Relaxed structures from a DFT study of gaseous ZrCl2Br; name: bromodichlorozirconium

They can include metastable forms and fragments. An ion may have rearranged or come apart. Learned potentials proposed many of the starting structures.

The neutral form of ZrCl2Br (1 Br, 2 Cl and 1 Zr atoms, doublet), relaxed in ωB97X-D3(BJ):
4
pbc="F F F"
Zr 0.017 0.014 -0.026
Cl 1.118 -1.366 -1.543
Cl 0.072 2.323 -0.315
Br -1.207 -0.971 1.885

The cation of ZrCl2Br (1 Br, 2 Cl and 1 Zr atoms, charge +1, singlet), relaxed in ωB97X-D3(BJ):
4
pbc="F F F"
Zr 0.073 0.437 -0.331
Cl 1.479 -1.166 -1.047
Cl 0.626 1.092 1.749
Br -2.178 -0.363 -0.372

The anion of ZrCl2Br (1 Br, 2 Cl and 1 Zr atoms, charge -1, singlet), relaxed in ωB97X-D3(BJ):
4
pbc="F F F"
Zr 0.027 0.029 -0.049
Cl 0.737 -1.427 -1.82
Cl 0.251 2.414 -0.172
Br -1.015 -1.017 2.042
